Relaxed structures: CuZn(110) on Sc2O3(110) (bixbyite structure)

The metal film is strained to fit the substrate, and the learned potential PET-MAD placed it. DFT then relaxed the substrate's upper half and the film's two nearest planes, with the rest of the film rigid.

The interface (24 Cu, 48 O, 32 Sc and 24 Zn atoms), relaxed in r2SCAN+rVV10:
128
Lattice="-2.8328 8.0123 0 -8.4983 0 0 0 0 32.2285" pbc="T T F"
O -3.142 1.201 5.5
O -3.72 6.732 5.508
Sc -7.443 5.086 5.617
O -8.065 7.026 5.58
O -6.386 3.327 5.669
Sc -4.467 2.662 5.793
O -9.337 4.728 5.83
Sc -10.151 6.725 5.796
O -7.642 0.672 5.874
Sc -1.221 0.722 5.96
O -3.653 3.979 7
Sc -6.903 7.855 7.01
Sc -7.137 2.012 7.245
O -6.36 5.746 7.156
O -9.188 2.316 7.304
Sc -4.261 5.977 7.326
O -5.024 1.665 7.42
Sc -1.625 4.112 7.621
O -2.196 6.198 7.683
O -4.843 7.965 7.674
O -7.681 0.731 8.933
Sc -4.477 3.147 8.887
O -7.677 7.304 8.915
O -6.605 3.238 8.996
Sc -1.202 1.279 9.107
Sc -6.884 5.287 9.134
O -8.908 4.862 9.195
O -2.437 3.002 9.269
O -4.722 5.174 9.267
Sc -9.705 6.878 9.362
O -2.162 0.096 10.507
Sc -6.889 1.864 10.559
O -4.737 2.042 10.587
Sc -1.422 4.009 10.836
O -2.42 5.863 10.77
Sc -7.082 8.01 10.808
O -8.91 2.149 10.91
O -6.601 5.97 11.083
Sc -4.452 6.153 11.085
O -9.168 7.912 11.157
Sc -1.623 1.147 12.32
O -6.601 2.811 12.404
O -8.914 4.993 12.417
O -2.425 3.14 12.487
Sc -4.456 2.717 12.57
Sc -10.118 6.716 12.568
O -3.654 0.72 12.726
O -4.737 4.775 12.669
O -3.653 7.286 12.74
Sc -6.884 4.865 12.832
O -9.301 7.991 13.988
O -0.684 1.772 14.065
Sc -9.709 3.853 14.066
Sc -7.092 1.994 14.265
Sc -4.263 6.013 14.3
O -6.347 6.341 14.256
O -2.176 5.663 14.387
Sc -4.463 0.147 14.535
O -4.997 2.228 14.559
O -7.671 3.998 14.617
Sc -10.147 7.123 15.807
O -2.02 3.262 15.915
O -4.86 4.736 15.908
O -3.773 7.237 15.94
O -7.563 1.172 16.149
Sc -1.216 1.265 16.082
Sc -6.889 5.294 16.1
O -3.275 0.852 16.189
O -8.104 7.028 16.244
Sc -4.055 2.866 16.321
O -7.88 4.075 17.351
Sc -4.037 5.829 17.505
O -10.437 6.02 17.53
O -5.274 1.875 17.694
Sc -7.149 7.997 17.701
Sc -7.299 2.258 17.82
Sc -1.426 3.994 17.765
O -6.006 6.293 17.86
O -0.852 1.929 18.021
O -3.522 3.908 18.097
Zn -4.771 2.854 19.531
Zn -10.445 6.856 19.566
Zn -6.011 5.6 19.856
Zn -8.827 1.47 20.081
Cu -6.379 0.873 20.44
Cu -3.392 4.965 20.415
Zn -3.833 0.343 20.538
Cu -7.123 3.365 20.484
Cu -4.267 7.312 20.503
Cu -2.559 2.416 20.649
Zn -9.453 4.332 20.61
Cu -8.232 6.462 20.578
Cu -5.23 4.198 21.883
Cu -8.095 0.234 22.375
Cu -9.03 2.729 22.437
Cu -6.2 6.735 22.359
Zn -2.016 0.798 22.488
Cu -4.287 1.822 22.476
Zn -7.658 4.827 22.509
Cu -9.943 5.853 22.492
Zn -6.652 2.265 22.619
Zn -2.812 3.769 22.609
Zn -3.859 6.202 22.629
Zn -8.452 7.767 22.608
Zn -3.816 0.285 24.649
Cu -6.177 0.952 24.649
Zn -8.537 1.62 24.649
Cu -2.399 2.288 24.649
Zn -4.76 2.955 24.649
Cu -7.121 3.623 24.649
Zn -9.481 4.291 24.649
Cu -3.344 4.958 24.649
Zn -5.704 5.626 24.649
Cu -8.065 6.294 24.649
Zn -10.426 6.962 24.649
Cu -4.288 7.629 24.649
Cu -8.065 0.285 26.704
Zn -1.927 0.952 26.704
Cu -4.288 1.62 26.704
Zn -6.649 2.288 26.704
Cu -9.009 2.955 26.704
Zn -2.872 3.623 26.704
Cu -5.232 4.291 26.704
Zn -7.593 4.959 26.704
Cu -9.954 5.626 26.704
Zn -3.816 6.294 26.704
Cu -6.176 6.962 26.704
Zn -8.537 7.629 26.704

The substrate's slab alone (48 O and 32 Sc atoms), relaxed in r2SCAN+rVV10:
80
Lattice="-2.8328 8.0123 0 -8.4983 0 0 0 0 32.2285" pbc="T T F"
O -3.142 1.201 5.5
O -3.72 6.732 5.508
Sc -7.443 5.086 5.617
O -8.065 7.026 5.58
O -6.386 3.327 5.669
Sc -4.467 2.662 5.793
O -9.337 4.728 5.83
Sc -10.151 6.725 5.796
O -7.642 0.672 5.874
Sc -1.221 0.722 5.96
O -3.653 3.979 7
Sc -6.903 7.855 7.01
Sc -7.137 2.012 7.245
O -6.36 5.746 7.156
O -9.188 2.316 7.304
Sc -4.261 5.977 7.326
O -5.024 1.665 7.42
Sc -1.625 4.112 7.621
O -2.196 6.198 7.683
O -4.843 7.965 7.674
O -7.681 0.731 8.933
Sc -4.477 3.147 8.887
O -7.677 7.304 8.915
O -6.605 3.238 8.996
Sc -1.202 1.279 9.107
Sc -6.884 5.287 9.134
O -8.908 4.862 9.195
O -2.437 3.002 9.269
O -4.722 5.174 9.267
Sc -9.705 6.878 9.362
O -2.162 0.096 10.507
Sc -6.889 1.864 10.559
O -4.737 2.042 10.587
Sc -1.422 4.009 10.836
O -2.42 5.863 10.77
Sc -7.082 8.01 10.808
O -8.91 2.149 10.91
O -6.601 5.97 11.083
Sc -4.452 6.153 11.085
O -9.168 7.912 11.157
Sc -1.623 1.147 12.319
O -6.604 2.821 12.402
O -8.908 4.99 12.41
O -2.429 3.139 12.473
Sc -4.459 2.721 12.59
Sc -10.119 6.715 12.57
O -3.655 0.722 12.72
O -4.739 4.774 12.662
O -3.655 7.283 12.732
Sc -6.884 4.873 12.848
O -0.678 1.776 14.045
O -9.3 7.995 13.977
Sc -9.713 3.849 14.051
Sc -7.085 2.002 14.259
Sc -4.259 6.008 14.293
O -6.333 6.34 14.259
O -2.172 5.66 14.366
Sc -4.47 0.152 14.513
O -5.009 2.231 14.574
O -7.677 4.009 14.651
Sc -10.151 7.106 15.805
O -2.044 3.248 15.867
O -4.857 4.715 15.919
O -3.761 7.242 15.9
O -7.569 1.198 16.133
Sc -1.217 1.267 16.063
Sc -6.862 5.294 16.142
O -3.283 0.88 16.156
O -8.081 7.011 16.218
Sc -4.114 2.84 16.459
O -7.792 4.085 17.477
Sc -4.012 5.781 17.463
O -10.416 5.99 17.459
Sc -1.465 3.984 17.646
Sc -7.094 7.987 17.61
O -5.344 1.708 17.816
Sc -7.347 2.216 17.805
O -5.894 6.429 17.837
O -0.845 1.958 17.983
O -3.442 3.921 18.064

The strained film alone (24 Cu and 24 Zn atoms), relaxed in r2SCAN+rVV10:
48
Lattice="-2.8328 8.0123 0 -8.4983 0 0 0 0 32.2285" pbc="T T F"
Zn -3.503 0.893 19.83
Zn -8.224 2.229 19.83
Zn -4.447 3.564 19.83
Zn -9.168 4.899 19.83
Zn -5.391 6.235 19.83
Zn -10.112 7.57 19.83
Cu -1.142 0.226 20.082
Cu -5.863 1.561 20.082
Cu -2.086 2.896 20.082
Cu -6.807 4.232 20.082
Cu -3.03 5.567 20.082
Cu -7.752 6.902 20.082
Zn -5.392 0.226 22.142
Cu -7.752 0.893 22.073
Zn -1.615 1.561 22.142
Cu -3.975 2.228 22.073
Zn -6.336 2.897 22.142
Cu -8.696 3.564 22.073
Zn -2.559 4.232 22.142
Cu -4.919 4.899 22.073
Zn -7.28 5.567 22.142
Cu -9.641 6.234 22.073
Zn -3.503 6.903 22.142
Cu -5.864 7.57 22.073
Cu -1.136 0.227 24.212
Zn -3.497 0.895 24.212
Cu -5.858 1.562 24.212
Zn -8.218 2.23 24.212
Cu -2.081 2.898 24.212
Zn -4.441 3.565 24.212
Cu -6.802 4.233 24.212
Zn -9.163 4.901 24.212
Cu -3.025 5.568 24.212
Zn -5.386 6.236 24.212
Cu -7.746 6.904 24.212
Zn -10.107 7.572 24.212
Zn -5.386 0.227 26.267
Cu -7.746 0.895 26.267
Zn -1.609 1.562 26.267
Cu -3.969 2.23 26.267
Zn -6.33 2.898 26.267
Cu -8.691 3.565 26.267
Zn -2.553 4.233 26.267
Cu -4.913 4.901 26.267
Zn -7.274 5.569 26.267
Cu -9.635 6.236 26.267
Zn -3.497 6.904 26.267
Cu -5.858 7.571 26.267
